Relaxed surfaces of Ra2IrO5 (Pnma)

Miller indices refer to the conventional cell with roughly a = 7.3 Å, b = 5.7 Å, c = 11.6 Å. A slab's termination, or an adsorbate's site, needn't be the most stable one. Unless it was free, the lattice is the bulk crystal's, which may come from another functional.

A (001) slab (4 Ir, 20 O and 8 Ra atoms), relaxed in r2SCAN+rVV10:
32
Lattice="5.7559 0 0 0 7.4171 0 0 0 26.8316" pbc="T T F"
Ra 4.317 7.161 8.089
O 1.439 7.409 8.194
O 0.092 5.125 9.023
O 2.786 5.125 9.023
O 4.317 2.096 9.514
Ra 1.439 2.6 9.561
Ir 1.439 6.22 9.696
O 2.897 7.386 10.495
O 5.736 7.386 10.495
Ir 4.317 1.229 11.235
Ra 4.317 4.893 11.401
O 1.439 5.215 11.389
O 2.937 2.325 11.875
O 5.697 2.325 11.875
O 4.317 0.152 12.793
Ra 1.439 0.086 12.983
Ra 1.439 3.795 13.849
O 4.317 3.861 14.039
O 2.937 6.033 14.956
O 5.697 6.033 14.956
Ra 4.317 1.184 15.431
O 1.439 1.506 15.442
Ir 4.317 4.937 15.596
O 2.897 3.677 16.336
O 5.736 3.677 16.336
Ir 1.439 2.512 17.136
O 4.317 5.804 17.318
Ra 1.439 6.309 17.271
O 0.092 1.416 17.809
O 2.786 1.416 17.809
O 1.439 3.7 18.637
Ra 4.317 3.453 18.743

A (101) slab (8 Ir, 40 O and 16 Ra atoms), relaxed in r2SCAN+rVV10:
64
Lattice="5.7559 0 0 0 13.9147 0 0 0 27.6274" pbc="T T F"
O 0.051 13.628 8.047
O 2.827 13.628 8.047
Ra 4.317 6.312 8.285
O 1.439 6.485 8.333
Ra 4.317 1.873 9.032
Ir 1.439 13.736 9.229
O 1.439 1.69 9.312
O 4.317 8.89 9.324
Ra 1.439 9.045 9.37
Ra 4.317 11.769 9.426
O 1.439 11.755 9.499
O 0.039 4.446 9.58
O 2.839 4.446 9.58
Ir 1.439 5.578 10.045
O 2.901 6.951 10.617
O 5.732 6.951 10.617
O 2.906 13.799 10.727
O 5.728 13.799 10.727
Ir 4.317 8.277 11.194
O 2.95 9.463 11.674
O 5.684 9.463 11.674
O 4.317 1.991 11.802
O 1.439 5.029 11.851
Ra 4.317 4.717 11.991
Ra 1.439 2.153 12.131
Ir 4.317 0.077 12.167
Ra 1.439 11.889 12.184
O 4.317 12.085 12.277
O 4.317 7.482 12.969
Ra 1.439 7.581 13.245
O 2.942 0.222 13.429
O 5.692 0.222 13.429
O 0.064 3.746 14.189
O 2.814 3.746 14.189
Ra 4.317 10.301 14.372
O 1.439 10.4 14.649
O 1.439 5.798 15.342
Ir 1.439 3.891 15.45
Ra 4.317 5.994 15.433
Ra 4.317 1.815 15.487
Ra 1.439 13.165 15.625
O 1.439 1.977 15.815
O 4.317 12.853 15.766
O 0.072 8.419 15.943
O 2.806 8.419 15.943
Ir 1.439 9.605 16.424
O 0.028 4.083 16.89
O 2.85 4.083 16.89
O 0.023 10.931 17
O 2.855 10.931 17
Ir 4.317 12.304 17.572
O 2.917 13.437 18.036
O 5.716 13.437 18.036
O 4.317 6.127 18.118
Ra 1.439 6.113 18.192
Ra 4.317 8.838 18.248
O 4.317 2.277 18.306
O 1.439 8.992 18.294
Ir 4.317 4.146 18.388
Ra 1.439 2.095 18.585
O 4.317 11.398 19.283
Ra 1.439 11.57 19.332
O 2.929 4.254 19.57
O 5.705 4.254 19.57
